Relaxed structures from a DFT study of the reaction In* + SiCl4(g) → [1 Si in In's place, with 1 Cl adsorbed]* + InCl3(g) at a top In atom (originally bonded to 5 O) on bare bixbyite In2O3(111)

They can include metastable forms and reference structures, such as a clean host or a free molecule. Learned potentials proposed many of the starting structures, and made any amorphous part.

A slab (ClIn47O72Si), relaxed in r2SCAN+rVV10 with the first 40 atoms held:
121
Lattice="14.3236 0 0 -7.1618 12.4046 0 0 0 27.5" pbc="T T F"
O -0.072 6.263 6
O 1.769 9.211 6
O -1.705 9.331 6
O 3.417 6.011 6.369
O -3.668 6.436 6.37
O 0.243 12.359 6.369
O 10.505 0.03 6.508
O 8.788 2.981 6.468
O 1.933 3.287 6.508
O 5.347 3.3 6.468
O 7.343 6.12 6.468
O 9.039 9.083 6.508
In -0.003 8.268 6.784
In 6.966 1.944 6.857
In 9.152 5.06 6.857
In 5.36 5.396 6.857
In -1.804 5.543 6.966
In 3.259 8.071 6.965
In -1.463 11.191 6.966
In 10.611 2.016 7.104
In 3.6 2.203 7.105
In 1.517 5.307 7.093
In 7.267 8.181 7.105
In -3.327 8.433 7.094
In 1.802 11.065 7.093
In 0.326 2.225 7.333
In -5.4 11.005 7.333
In 5.066 11.575 7.333
O 1.904 0.682 7.372
O 12.775 1.308 7.37
O 6.798 10.41 7.373
O 5.116 0.781 7.595
O 11.085 4.04 7.595
O 5.277 7.579 7.595
O -0.346 4.232 7.854
O 3.665 9.989 7.854
O -3.326 10.585 7.854
O 1.596 7.308 8.069
O -1.633 7.364 8.07
O 0.03 10.133 8.069
O 8.8 5.184 8.943
O 7.17 2.224 8.976
O 5.448 5.027 8.969
O 10.509 1.816 9.225
O 7.486 8.207 9.235
O 3.526 2.386 9.253
O 1.91 4.869 9.33
O -3.924 8.285 9.345
O 1.974 11.64 9.355
O 0.314 1.971 9.488
O -5.599 11.151 9.474
O 5.283 11.683 9.475
In 10.533 3.995 9.74
In 5.594 7.146 9.746
In 2.061 0.833 9.824
In 5.368 1.257 9.775
In 6.854 10.225 9.836
In 12.563 1.345 9.893
In -0.018 4.131 9.973
In 7.164 4.161 9.958
In -3.587 10.311 9.956
In 3.573 10.348 9.987
In 1.722 6.917 10.111
In -2.051 7.437 10.113
In 0.308 10.45 10.129
In 8.704 1.154 10.16
In 3.763 4.298 10.165
In 8.973 6.983 10.186
O -1.586 9.521 10.445
O -0.315 6.276 10.479
O 1.908 8.987 10.481
O -3.247 12.351 10.546
O -1.949 3.384 10.57
O 5.189 9.047 10.583
O 10.851 5.883 10.707
O 3.803 6.472 10.677
O 6.839 0.068 10.753
O 8.86 3.29 10.95
O 7.078 6.078 10.978
O 5.51 3.139 11.12
O 1.779 0.964 11.921
O 7.157 10.524 11.894
O 12.716 0.941 11.954
O 0.262 4.018 12.091
O -3.826 10.075 12.075
O 3.499 10.668 12.126
O 9.075 0.815 12.225
O 2.986 4.357 12.172
O 9.203 7.472 12.34
O 0.339 10.21 12.448
In -0.348 6.037 12.617
O 1.506 6.99 12.597
O -1.921 7.581 12.566
In 2.102 9.102 12.641
In -1.755 9.664 12.586
Si 5.448 3.105 12.82
In 10.729 6.07 12.84
In 3.632 6.194 12.79
In 5.365 9.589 12.849
In -3.745 12.244 12.776
In 7.208 0.011 12.946
In 1.855 2.808 12.928
In -1.516 2.939 12.889
In 8.996 2.881 13.03
In 8.64 9.46 12.978
In 7.349 6.228 13.055
In 0.024 0.001 13.184
In 10.982 0.154 13.16
O 4.146 2.175 13.233
O 6.855 2.302 13.247
O 5.557 4.747 13.247
O 3.859 8.141 13.398
O -1.847 11.611 13.403
O -1.951 4.975 13.458
O 8.976 4.955 13.482
O 6.901 8.213 13.539
O 10.911 2.265 13.621
O 0.187 2.015 13.943
O -5.39 11.362 13.9
O 5.44 11.421 13.963
Cl 1.712 11.882 14.862

A slab (ClIn47O72Si), relaxed in r2SCAN+rVV10 with the first 40 atoms held:
121
Lattice="14.3236 0 0 -7.1618 12.4046 0 0 0 27.5" pbc="T T F"
O -0.072 6.263 6
O 1.769 9.211 6
O -1.705 9.331 6
O 3.417 6.011 6.369
O -3.668 6.436 6.37
O 0.243 12.359 6.369
O 10.505 0.03 6.508
O 8.788 2.981 6.468
O 1.933 3.287 6.508
O 5.347 3.3 6.468
O 7.343 6.12 6.468
O 9.039 9.083 6.508
In -0.003 8.268 6.784
In 6.966 1.944 6.857
In 9.152 5.06 6.857
In 5.36 5.396 6.857
In -1.804 5.543 6.966
In 3.259 8.071 6.965
In -1.463 11.191 6.966
In 10.611 2.016 7.104
In 3.6 2.203 7.105
In 1.517 5.307 7.093
In 7.267 8.181 7.105
In -3.327 8.433 7.094
In 1.802 11.065 7.093
In 0.326 2.225 7.333
In -5.4 11.005 7.333
In 5.066 11.575 7.333
O 1.904 0.682 7.372
O 12.775 1.308 7.37
O 6.798 10.41 7.373
O 5.116 0.781 7.595
O 11.085 4.04 7.595
O 5.277 7.579 7.595
O -0.346 4.232 7.854
O 3.665 9.989 7.854
O -3.326 10.585 7.854
O 1.596 7.308 8.069
O -1.633 7.364 8.07
O 0.03 10.133 8.069
O 8.791 5.155 8.941
O 7.179 2.238 8.961
O 5.458 5.015 8.954
O 10.514 1.807 9.232
O 3.51 2.387 9.247
O 7.485 8.204 9.236
O 1.913 4.868 9.315
O -3.924 8.287 9.35
O 1.985 11.655 9.379
O 0.332 1.98 9.484
O -5.589 11.14 9.482
O 5.274 11.679 9.479
In 5.34 1.29 9.736
In 10.535 3.978 9.735
In 5.605 7.143 9.738
In 2.062 0.818 9.827
In 12.593 1.353 9.843
In 6.854 10.226 9.843
In 7.165 4.149 9.952
In -0.015 4.156 9.982
In -3.551 10.301 9.984
In 3.56 10.32 10.003
In 3.764 4.309 10.141
In 1.716 6.912 10.117
In -2.058 7.436 10.124
In 0.313 10.453 10.123
In 8.709 1.154 10.176
In 8.972 6.972 10.175
O -0.334 6.261 10.47
O 1.898 8.994 10.494
O -1.563 9.534 10.489
O -1.939 3.375 10.569
O 3.835 6.463 10.647
O 5.19 9.047 10.591
O -3.236 12.352 10.554
O 6.827 0.132 10.667
O 10.806 5.847 10.684
O 8.859 3.219 10.961
O 7.083 6.058 10.971
O 5.507 3.142 11.113
O 1.78 0.944 11.926
O 12.779 0.95 11.903
O 7.154 10.512 11.903
O 0.287 4.053 12.105
O -3.786 10.048 12.114
O 3.051 4.322 12.163
O 3.463 10.659 12.16
O 9.176 7.449 12.338
O 8.999 0.754 12.421
O 1.575 6.913 12.383
O -2.015 7.537 12.387
O 0.384 10.407 12.359
In -0.346 6.115 12.655
In 1.994 9.054 12.687
In -1.659 9.598 12.687
In 7.012 0.112 12.779
Si 5.409 3.128 12.809
In 10.723 6.05 12.811
In 3.647 6.194 12.754
In -3.764 12.193 12.776
In 1.865 2.808 12.912
In -1.476 2.973 12.866
In 5.34 9.567 12.852
In 11.086 0.177 12.992
In 8.992 2.879 13.046
In 7.343 6.226 13.048
In 8.646 9.439 12.969
O 4.143 2.163 13.239
O 6.821 2.316 13.244
O 5.555 4.76 13.248
In -7.112 12.398 13.181
O 3.816 8.142 13.398
O -1.87 11.598 13.444
O 8.969 4.936 13.481
O -1.943 4.987 13.454
O 6.882 8.206 13.539
O 10.937 2.244 13.553
O 0.193 2.011 13.928
O -5.4 11.335 13.914
O 5.432 11.436 13.943
Cl -0.007 8.401 14.563

A slab (ClIn47O72Si), relaxed in r2SCAN+rVV10 with the first 40 atoms held:
121
Lattice="14.3236 0 0 -7.1618 12.4046 0 0 0 27.5" pbc="T T F"
O -0.072 6.263 6
O 1.769 9.211 6
O -1.705 9.331 6
O 3.417 6.011 6.369
O -3.668 6.436 6.37
O 0.243 12.359 6.369
O 10.505 0.03 6.508
O 8.788 2.981 6.468
O 1.933 3.287 6.508
O 5.347 3.3 6.468
O 7.343 6.12 6.468
O 9.039 9.083 6.508
In -0.003 8.268 6.784
In 6.966 1.944 6.857
In 9.152 5.06 6.857
In 5.36 5.396 6.857
In -1.804 5.543 6.966
In 3.259 8.071 6.965
In -1.463 11.191 6.966
In 10.611 2.016 7.104
In 3.6 2.203 7.105
In 1.517 5.307 7.093
In 7.267 8.181 7.105
In -3.327 8.433 7.094
In 1.802 11.065 7.093
In 0.326 2.225 7.333
In -5.4 11.005 7.333
In 5.066 11.575 7.333
O 1.904 0.682 7.372
O 12.775 1.308 7.37
O 6.798 10.41 7.373
O 5.116 0.781 7.595
O 11.085 4.04 7.595
O 5.277 7.579 7.595
O -0.346 4.232 7.854
O 3.665 9.989 7.854
O -3.326 10.585 7.854
O 1.596 7.308 8.069
O -1.633 7.364 8.07
O 0.03 10.133 8.069
O 7.192 2.211 8.972
O 5.469 5.022 8.964
O 8.809 5.153 8.957
O 10.51 1.804 9.23
O 3.526 2.383 9.236
O 7.482 8.198 9.24
O 1.907 4.877 9.285
O -3.916 8.29 9.363
O 1.981 11.651 9.381
O 0.326 1.976 9.48
O -5.592 11.168 9.485
O 5.287 11.68 9.472
In 5.353 1.278 9.748
In 10.541 3.987 9.743
In 12.586 1.356 9.836
In 5.574 7.136 9.772
In 6.866 10.224 9.843
In 2.063 0.858 9.881
In 0 4.134 9.975
In 7.174 4.14 9.968
In -3.582 10.322 9.967
In 3.584 10.339 9.977
In 3.77 4.315 10.111
In 1.726 6.904 10.12
In -2.048 7.428 10.119
In 0.316 10.437 10.116
In 8.716 1.143 10.189
In 8.97 6.98 10.192
O -0.336 6.255 10.472
O 1.898 9.011 10.452
O -1.564 9.524 10.473
O -1.944 3.376 10.56
O 5.195 9.055 10.586
O -3.234 12.362 10.569
O 6.835 0.064 10.701
O 10.838 5.876 10.713
O 3.796 6.474 10.711
O 8.875 3.208 10.973
O 7.092 6.059 10.976
O 5.567 3.088 11.113
O 12.766 0.937 11.889
O 7.163 10.509 11.904
O 1.784 1.023 11.978
O 3.039 4.241 12.022
O 0.261 4.019 12.087
O -3.812 10.081 12.086
O 3.489 10.669 12.122
O 9.009 0.71 12.417
O 9.2 7.463 12.35
O 1.468 7.008 12.451
In -0.344 6.012 12.636
O -1.915 7.572 12.583
In 2.108 9.063 12.591
In -1.752 9.647 12.609
O 0.362 10.256 12.558
In 7.037 0.076 12.814
Si 5.45 3.083 12.809
In 10.72 6.067 12.844
In -3.758 12.285 12.797
In -1.491 2.943 12.87
In 3.481 6.064 12.907
In 5.36 9.535 12.851
In 11.1 0.164 12.999
In 8.649 9.449 12.982
In 1.854 2.908 13.076
In 8.993 2.869 13.058
In 7.308 6.197 13.059
In 0.059 0.004 13.18
O 4.197 2.111 13.239
O 5.583 4.701 13.243
O 6.864 2.268 13.263
O 3.829 8.101 13.359
O 8.965 4.936 13.477
O -1.973 4.96 13.452
O 6.903 8.193 13.545
O -1.874 11.595 13.452
O 10.923 2.222 13.569
O 0.129 1.993 13.95
O -5.382 11.348 13.913
O 5.438 11.41 13.933
Cl 2.216 4.883 14.847
